Relaxed structures from a DFT study of MnCp2 adsorbed on bare Cu(111)

They can include metastable forms and reference structures, such as a clean host or a free molecule. Learned potentials proposed many of the starting structures, and made any amorphous part.

A slab (C10Cu64H10Mn, net moment 1.1 μB), relaxed in r2SCAN+rVV10 with the first 32 atoms held:
85
Lattice="10.07 0 0 -5.035 8.7209 0 0 0 27" pbc="T T F"
Cu 0 1.454 5
Cu 2.518 1.454 5
Cu 5.035 1.454 5
Cu 7.553 1.454 5
Cu -1.259 3.634 5
Cu 1.259 3.634 5
Cu 3.776 3.634 5
Cu 6.294 3.634 5
Cu -2.518 5.814 5
Cu 0 5.814 5
Cu 2.518 5.814 5
Cu 5.035 5.814 5
Cu -3.776 7.994 5
Cu -1.259 7.994 5
Cu 1.259 7.994 5
Cu 3.776 7.994 5
Cu 1.259 0.727 7.056
Cu 3.776 0.727 7.056
Cu 6.294 0.727 7.056
Cu 8.811 0.727 7.056
Cu 0 2.907 7.056
Cu 2.518 2.907 7.056
Cu 5.035 2.907 7.056
Cu 7.553 2.907 7.056
Cu -1.259 5.087 7.056
Cu 1.259 5.087 7.056
Cu 3.776 5.087 7.056
Cu 6.294 5.087 7.056
Cu -2.518 7.267 7.056
Cu 0 7.267 7.056
Cu 2.518 7.267 7.056
Cu 5.035 7.267 7.056
Cu 2.478 0.02 9.091
Cu 4.997 0.022 9.095
Cu 7.516 0.022 9.097
Cu 10.035 0.021 9.093
Cu 1.222 2.201 9.099
Cu 3.74 2.199 9.093
Cu 6.256 2.202 9.099
Cu 8.774 2.2 9.097
Cu -0.035 4.383 9.106
Cu 2.479 4.384 9.106
Cu 5 4.382 9.093
Cu 7.514 4.382 9.095
Cu -1.296 6.562 9.098
Cu 1.222 6.559 9.108
Cu 3.739 6.562 9.1
Cu 6.257 6.565 9.091
Cu -0.048 1.476 11.126
Cu 2.474 1.474 11.125
Cu 4.988 1.48 11.136
Cu 7.505 1.481 11.136
Cu 1.213 3.648 11.133
Cu -1.317 3.654 11.119
Cu 3.743 3.652 11.114
Cu 6.247 3.66 11.136
Cu -2.573 5.842 11.124
Cu -0.062 5.847 11.134
Cu 2.485 5.846 11.137
Cu 4.998 5.841 11.123
Cu -3.822 8.021 11.131
Cu -1.312 8.028 11.124
Cu 1.211 8.034 11.118
Cu 3.735 8.027 11.123
H 3.428 5.815 13.926
H 1.306 7.513 13.934
H 2.452 3.289 13.99
H -0.228 3.432 14.034
C 1.867 4.197 13.973
C 0.449 4.272 13.98
C 2.384 5.535 13.957
C 0.072 5.64 13.975
H -0.94 6.015 14.019
C 1.261 6.433 13.964
Mn 1.301 5.293 15.687
H 3.607 6.007 17.13
H 1.469 7.669 17.2
C 2.575 5.715 17.25
C 1.445 6.594 17.29
H 2.689 3.484 17.418
C 2.092 4.383 17.425
C 0.283 5.795 17.491
H -0.735 6.153 17.531
C 0.685 4.441 17.575
H 0.025 3.592 17.673

A slab (C10Cu64H10Mn, net moment 1.3 μB), relaxed in r2SCAN+rVV10 with the first 32 atoms held:
85
Lattice="10.07 0 0 -5.035 8.7209 0 0 0 27" pbc="T T F"
Cu 0 1.454 5
Cu 2.518 1.454 5
Cu 5.035 1.454 5
Cu 7.553 1.454 5
Cu -1.259 3.634 5
Cu 1.259 3.634 5
Cu 3.776 3.634 5
Cu 6.294 3.634 5
Cu -2.518 5.814 5
Cu 0 5.814 5
Cu 2.518 5.814 5
Cu 5.035 5.814 5
Cu -3.776 7.994 5
Cu -1.259 7.994 5
Cu 1.259 7.994 5
Cu 3.776 7.994 5
Cu 1.259 0.727 7.056
Cu 3.776 0.727 7.056
Cu 6.294 0.727 7.056
Cu 8.811 0.727 7.056
Cu 0 2.907 7.056
Cu 2.518 2.907 7.056
Cu 5.035 2.907 7.056
Cu 7.553 2.907 7.056
Cu -1.259 5.087 7.056
Cu 1.259 5.087 7.056
Cu 3.776 5.087 7.056
Cu 6.294 5.087 7.056
Cu -2.518 7.267 7.056
Cu 0 7.267 7.056
Cu 2.518 7.267 7.056
Cu 5.035 7.267 7.056
Cu 2.479 0.022 9.097
Cu 4.998 0.023 9.096
Cu 7.518 0.022 9.097
Cu 10.034 0.02 9.1
Cu 1.222 2.199 9.097
Cu 3.74 2.202 9.101
Cu 6.257 2.202 9.101
Cu 8.775 2.2 9.098
Cu -0.037 4.382 9.095
Cu 2.483 4.382 9.096
Cu 4.999 4.382 9.101
Cu 7.514 4.382 9.098
Cu -1.296 6.561 9.097
Cu 1.223 6.561 9.097
Cu 3.741 6.562 9.1
Cu 6.257 6.562 9.101
Cu -0.045 1.48 11.134
Cu 2.472 1.48 11.135
Cu 4.989 1.48 11.135
Cu 7.507 1.48 11.135
Cu -1.306 3.659 11.12
Cu 1.215 3.659 11.119
Cu 3.731 3.661 11.135
Cu 6.248 3.661 11.136
Cu -2.563 5.84 11.134
Cu -0.046 5.84 11.13
Cu 2.473 5.84 11.132
Cu 4.99 5.841 11.138
Cu -3.821 8.02 11.136
Cu -1.306 8.022 11.12
Cu 1.215 8.022 11.119
Cu 3.731 8.02 11.135
H 1.366 3.97 13.721
H -1.333 7.582 13.75
H 1.336 7.586 13.71
H -1.303 3.94 13.751
C -0.665 3.96 14.627
C 0.747 3.977 14.611
C -0.692 7.572 14.624
C 0.72 7.572 14.602
Mn 0.037 5.772 15.569
C 1.209 4.088 15.95
C 1.189 7.472 15.94
C -1.1 4.061 15.975
C -1.121 7.47 15.973
H 2.224 7.447 16.245
H -2.127 4.082 16.305
H 2.243 4.128 16.258
H -2.147 7.437 16.308
C 0.063 4.136 16.808
C 0.045 7.412 16.802
H 0.073 4.194 17.886
H 0.06 7.358 17.88

A slab (C10Cu64H10Mn, net moment 1.3 μB), relaxed in r2SCAN+rVV10 with the first 32 atoms held:
85
Lattice="10.07 0 0 -5.035 8.7209 0 0 0 27" pbc="T T F"
Cu 0 1.454 5
Cu 2.518 1.454 5
Cu 5.035 1.454 5
Cu 7.553 1.454 5
Cu -1.259 3.634 5
Cu 1.259 3.634 5
Cu 3.776 3.634 5
Cu 6.294 3.634 5
Cu -2.518 5.814 5
Cu 0 5.814 5
Cu 2.518 5.814 5
Cu 5.035 5.814 5
Cu -3.776 7.994 5
Cu -1.259 7.994 5
Cu 1.259 7.994 5
Cu 3.776 7.994 5
Cu 1.259 0.727 7.056
Cu 3.776 0.727 7.056
Cu 6.294 0.727 7.056
Cu 8.811 0.727 7.056
Cu 0 2.907 7.056
Cu 2.518 2.907 7.056
Cu 5.035 2.907 7.056
Cu 7.553 2.907 7.056
Cu -1.259 5.087 7.056
Cu 1.259 5.087 7.056
Cu 3.776 5.087 7.056
Cu 6.294 5.087 7.056
Cu -2.518 7.267 7.056
Cu 0 7.267 7.056
Cu 2.518 7.267 7.056
Cu 5.035 7.267 7.056
Cu 2.479 0.022 9.098
Cu 4.998 0.023 9.097
Cu 7.518 0.022 9.098
Cu 10.033 0.02 9.1
Cu 1.222 2.2 9.098
Cu 3.74 2.202 9.101
Cu 6.257 2.202 9.101
Cu 8.775 2.2 9.098
Cu -0.037 4.381 9.095
Cu 2.483 4.382 9.097
Cu 4.999 4.382 9.101
Cu 7.513 4.382 9.097
Cu -1.296 6.561 9.098
Cu 1.223 6.561 9.098
Cu 3.741 6.562 9.101
Cu 6.256 6.562 9.1
Cu -0.046 1.48 11.133
Cu 2.472 1.48 11.135
Cu 4.989 1.481 11.136
Cu 7.507 1.48 11.136
Cu -1.306 3.66 11.12
Cu 1.215 3.66 11.119
Cu 3.731 3.661 11.135
Cu 6.248 3.661 11.136
Cu -2.564 5.84 11.132
Cu -0.045 5.838 11.129
Cu 2.472 5.84 11.133
Cu 4.989 5.841 11.138
Cu -3.822 8.02 11.135
Cu -1.305 8.023 11.122
Cu 1.214 8.022 11.122
Cu 3.73 8.021 11.136
H -1.178 3.602 13.735
H -1.425 7.239 13.721
H 1.238 7.403 13.738
H 1.485 3.781 13.771
C -0.564 3.667 14.627
C 0.845 3.761 14.645
C -0.804 7.271 14.608
C 0.606 7.355 14.617
Mn 0.011 5.519 15.575
C -1.254 7.146 15.949
C -1.038 3.75 15.963
C 1.267 3.904 15.994
C 1.052 7.285 15.965
H -2.073 3.715 16.267
H 2.288 4.002 16.328
H -2.283 7.052 16.262
H 2.08 7.323 16.292
C 0.098 3.893 16.823
C -0.104 7.16 16.803
H 0.078 3.957 17.901
H -0.109 7.108 17.881

A slab (C10Cu64H10Mn, net moment 1.4 μB), relaxed in r2SCAN+rVV10 with the first 32 atoms held:
85
Lattice="10.07 0 0 -5.035 8.7209 0 0 0 27" pbc="T T F"
Cu 0 1.454 5
Cu 2.518 1.454 5
Cu 5.035 1.454 5
Cu 7.553 1.454 5
Cu -1.259 3.634 5
Cu 1.259 3.634 5
Cu 3.776 3.634 5
Cu 6.294 3.634 5
Cu -2.518 5.814 5
Cu 0 5.814 5
Cu 2.518 5.814 5
Cu 5.035 5.814 5
Cu -3.776 7.994 5
Cu -1.259 7.994 5
Cu 1.259 7.994 5
Cu 3.776 7.994 5
Cu 1.259 0.727 7.056
Cu 3.776 0.727 7.056
Cu 6.294 0.727 7.056
Cu 8.811 0.727 7.056
Cu 0 2.907 7.056
Cu 2.518 2.907 7.056
Cu 5.035 2.907 7.056
Cu 7.553 2.907 7.056
Cu -1.259 5.087 7.056
Cu 1.259 5.087 7.056
Cu 3.776 5.087 7.056
Cu 6.294 5.087 7.056
Cu -2.518 7.267 7.056
Cu 0 7.267 7.056
Cu 2.518 7.267 7.056
Cu 5.035 7.267 7.056
Cu 2.479 0.022 9.097
Cu 4.999 0.022 9.097
Cu 7.518 0.021 9.098
Cu 10.034 0.02 9.1
Cu 1.222 2.201 9.099
Cu 3.74 2.202 9.101
Cu 6.258 2.201 9.1
Cu 8.775 2.198 9.097
Cu -0.035 4.381 9.095
Cu 2.483 4.381 9.099
Cu 4.997 4.382 9.1
Cu 7.515 4.381 9.096
Cu -1.295 6.561 9.096
Cu 1.224 6.561 9.097
Cu 3.74 6.562 9.1
Cu 6.256 6.562 9.099
Cu -0.044 1.479 11.134
Cu 2.471 1.48 11.135
Cu 4.989 1.48 11.135
Cu 7.508 1.479 11.134
Cu -1.303 3.657 11.117
Cu 1.215 3.66 11.131
Cu 3.731 3.66 11.137
Cu 6.248 3.66 11.13
Cu -2.563 5.842 11.127
Cu -0.045 5.839 11.128
Cu 2.473 5.839 11.133
Cu 4.99 5.84 11.136
Cu -3.822 8.02 11.136
Cu -1.306 8.021 11.119
Cu 1.215 8.021 11.124
Cu 3.732 8.019 11.136
H -0.546 3.732 13.695
H 1.022 7.03 13.702
H 7.114 4.871 13.759
H -1.389 8.171 13.757
C -1.087 4.008 14.594
C -2.362 4.613 14.628
C 0.464 7.274 14.598
C -0.813 7.876 14.627
Mn -0.931 5.933 15.56
C -0.605 3.901 15.925
C 0.847 6.971 15.931
C -2.691 4.889 15.981
C -1.242 7.956 15.979
H 0.347 3.485 16.22
H 1.771 6.499 16.23
H 6.468 5.355 16.326
H -2.181 8.365 16.32
C -1.603 4.443 16.798
C -0.208 7.399 16.8
H -1.555 4.484 17.876
H -0.214 7.336 17.878

The free adsorbate (C10H10Mn, net moment 1 μB), relaxed in r2SCAN+rVV10:
21
C10H10Mn
Mn -0.005 -0.004 0.001
C 0.139 1.294 1.602
C -1.026 0.499 1.802
C -0.628 -0.855 1.886
C 0.778 -0.919 1.738
C 1.267 0.411 1.563
H 0.166 2.37 1.522
H -2.042 0.861 1.848
H -1.291 -1.702 1.987
H 1.372 -1.82 1.74
H 2.301 0.7 1.456
C -0.853 -1.024 -1.705
C -1.233 0.337 -1.709
C -0.051 1.131 -1.728
C 1.071 0.239 -1.735
C 0.561 -1.094 -1.718
H -1.527 -1.866 -1.642
H -2.246 0.708 -1.669
H -0.011 2.209 -1.758
H 2.112 0.522 -1.781
H 1.148 -2 -1.702

A slab (C10Cu64H10Mn, net moment 1.2 μB), relaxed in rev-vdW-DF2 with the first 32 atoms held:
85
Lattice="10.204 0 0 -5.102 8.8369 0 0 0 27.3591" pbc="T T F"
Cu 0 1.473 5.066
Cu 2.551 1.473 5.066
Cu 5.102 1.473 5.066
Cu 7.653 1.473 5.066
Cu -1.276 3.682 5.066
Cu 1.276 3.682 5.066
Cu 3.826 3.682 5.066
Cu 6.378 3.682 5.066
Cu -2.551 5.891 5.066
Cu 0 5.891 5.066
Cu 2.551 5.891 5.066
Cu 5.102 5.891 5.066
Cu -3.826 8.1 5.066
Cu -1.276 8.1 5.066
Cu 1.276 8.1 5.066
Cu 3.826 8.1 5.066
Cu 1.276 0.737 7.15
Cu 3.826 0.737 7.15
Cu 6.378 0.737 7.15
Cu 8.928 0.737 7.15
Cu 0 2.946 7.15
Cu 2.551 2.946 7.15
Cu 5.102 2.946 7.15
Cu 7.653 2.946 7.15
Cu -1.276 5.155 7.15
Cu 1.276 5.155 7.15
Cu 3.826 5.155 7.15
Cu 6.378 5.155 7.15
Cu -2.551 7.364 7.15
Cu 0 7.364 7.15
Cu 2.552 7.364 7.15
Cu 5.102 7.364 7.15
Cu 2.515 0.018 9.212
Cu 5.067 0.02 9.214
Cu 7.62 0.02 9.216
Cu 10.172 0.018 9.214
Cu 1.242 2.227 9.216
Cu 3.793 2.226 9.213
Cu 6.343 2.229 9.219
Cu 8.894 2.227 9.216
Cu -0.033 4.439 9.22
Cu 2.517 4.438 9.22
Cu 5.07 4.438 9.214
Cu 7.618 4.438 9.214
Cu -1.311 6.648 9.216
Cu 1.241 6.646 9.221
Cu 3.794 6.648 9.217
Cu 6.344 6.649 9.212
Cu -0.042 1.493 11.277
Cu 2.512 1.492 11.277
Cu 5.06 1.496 11.285
Cu 7.611 1.496 11.285
Cu -1.325 3.701 11.268
Cu 1.235 3.696 11.274
Cu 3.794 3.7 11.267
Cu 6.336 3.706 11.285
Cu -2.598 5.915 11.276
Cu -0.051 5.919 11.275
Cu 2.519 5.918 11.276
Cu 5.067 5.915 11.276
Cu -3.867 8.124 11.282
Cu -1.321 8.129 11.276
Cu 1.234 8.133 11.268
Cu 3.789 8.127 11.276
H 3.403 5.931 14.242
H 1.205 7.549 14.23
H -0.172 3.386 14.298
H 2.529 3.355 14.285
C 1.902 4.245 14.267
C 0.476 4.261 14.26
C 0.042 5.618 14.253
C 2.364 5.606 14.263
H -0.993 5.955 14.277
C 1.203 6.46 14.258
Mn 1.255 5.307 15.972
H 3.525 6.084 17.461
H 1.33 7.697 17.491
C 2.492 5.761 17.558
C 1.333 6.613 17.577
H 2.666 3.521 17.72
C 2.039 4.41 17.715
C 0.183 5.778 17.747
C 0.621 4.429 17.833
H -0.852 6.113 17.769
H -0.023 3.556 17.915

A slab (C10Cu64H10Mn, net moment 1.2 μB), relaxed in vdW-DF2 with the first 32 atoms held:
85
Lattice="10.6168 0 0 -5.3084 9.1944 0 0 0 28.4661" pbc="T T F"
Cu 0 1.533 5.271
Cu 2.655 1.533 5.271
Cu 5.308 1.533 5.271
Cu 7.963 1.533 5.271
Cu -1.327 3.831 5.271
Cu 1.327 3.831 5.271
Cu 3.981 3.831 5.271
Cu 6.636 3.831 5.271
Cu -2.655 6.13 5.271
Cu 0 6.13 5.271
Cu 2.655 6.13 5.271
Cu 5.308 6.13 5.271
Cu -3.981 8.428 5.271
Cu -1.327 8.428 5.271
Cu 1.327 8.428 5.271
Cu 3.981 8.428 5.271
Cu 1.327 0.766 7.439
Cu 3.981 0.766 7.439
Cu 6.636 0.766 7.439
Cu 9.289 0.766 7.439
Cu 0 3.065 7.439
Cu 2.655 3.065 7.439
Cu 5.308 3.065 7.439
Cu 7.963 3.065 7.439
Cu -1.327 5.363 7.439
Cu 1.327 5.363 7.439
Cu 3.981 5.363 7.439
Cu 6.636 5.363 7.439
Cu -2.655 7.662 7.439
Cu 0 7.662 7.439
Cu 2.655 7.662 7.439
Cu 5.308 7.662 7.439
Cu 2.63 0.013 9.588
Cu 5.284 0.015 9.588
Cu 7.94 0.015 9.589
Cu 10.594 0.013 9.589
Cu 1.304 2.308 9.586
Cu 3.958 2.31 9.588
Cu 6.612 2.312 9.592
Cu 9.265 2.31 9.589
Cu -0.025 4.61 9.587
Cu 2.632 4.61 9.587
Cu 5.287 4.611 9.588
Cu 7.937 4.611 9.588
Cu -1.354 6.911 9.586
Cu 1.304 6.91 9.587
Cu 3.961 6.911 9.587
Cu 6.612 6.91 9.589
Cu -0.024 1.544 11.746
Cu 2.632 1.544 11.747
Cu -1.355 3.842 11.738
Cu 1.304 3.837 11.728
Cu 3.962 3.842 11.74
Cu -2.68 6.143 11.747
Cu -0.029 6.146 11.728
Cu 2.636 6.146 11.729
Cu 5.287 6.143 11.748
Cu -1.352 8.443 11.747
Cu 1.303 8.446 11.738
Cu 3.959 8.443 11.746
Cu 5.284 1.546 11.752
Cu 7.939 1.546 11.751
Cu 6.612 3.845 11.752
Cu -4.004 8.441 11.751
H 3.113 6.741 15.129
H 0.513 7.531 15.129
H 0.606 3.166 15.198
H 3.149 4.036 15.174
C 0.92 4.198 15.17
C 2.268 4.66 15.172
H -1.022 5.303 15.177
C 0.057 5.332 15.173
C 2.25 6.095 15.17
C 0.871 6.513 15.172
Mn 1.305 5.46 16.969
C 2.325 6.286 18.643
C 0.955 6.732 18.644
H 3.199 6.912 18.564
H 0.616 7.752 18.561
H 3.186 4.221 18.84
C 2.318 4.861 18.813
H -0.957 5.571 18.837
C 0.122 5.577 18.815
C 0.964 4.434 18.921
H 0.63 3.412 19.014

The free adsorbate (C10H10Mn, net moment 1 μB), relaxed in rev-vdW-DF2:
21
C10H10Mn
Mn -0.007 -0.006 0.001
C 0.139 1.299 1.595
C -1.03 0.501 1.8
C -0.632 -0.858 1.887
C 0.779 -0.923 1.734
C 1.271 0.411 1.556
H 0.168 2.383 1.515
H -2.053 0.867 1.851
H -1.3 -1.71 1.996
H 1.378 -1.832 1.738
H 2.314 0.702 1.449
C -0.855 -1.028 -1.704
C -1.238 0.338 -1.706
C -0.051 1.136 -1.721
C 1.076 0.242 -1.728
C 0.565 -1.097 -1.714
H -1.533 -1.878 -1.649
H -2.259 0.711 -1.67
H -0.012 2.223 -1.752
H 2.124 0.528 -1.776
H 1.156 -2.01 -1.701

The free adsorbate (C10H10Mn, net moment 1 μB), relaxed in vdW-DF2:
21
C10H10Mn
Mn -0.002 -0.001 0
C 0.146 1.305 1.681
C -1.028 0.507 1.876
C -0.631 -0.857 1.959
C 0.784 -0.922 1.815
C 1.278 0.415 1.643
H 0.178 2.381 1.614
H -2.042 0.873 1.93
H -1.294 -1.701 2.067
H 1.379 -1.822 1.827
H 2.313 0.704 1.551
C -0.861 -1.036 -1.777
C -1.246 0.334 -1.782
C -0.058 1.133 -1.807
C 1.072 0.239 -1.816
C 0.562 -1.103 -1.796
H -1.532 -1.879 -1.722
H -2.259 0.704 -1.75
H -0.018 2.21 -1.85
H 2.11 0.524 -1.877
H 1.151 -2.007 -1.79
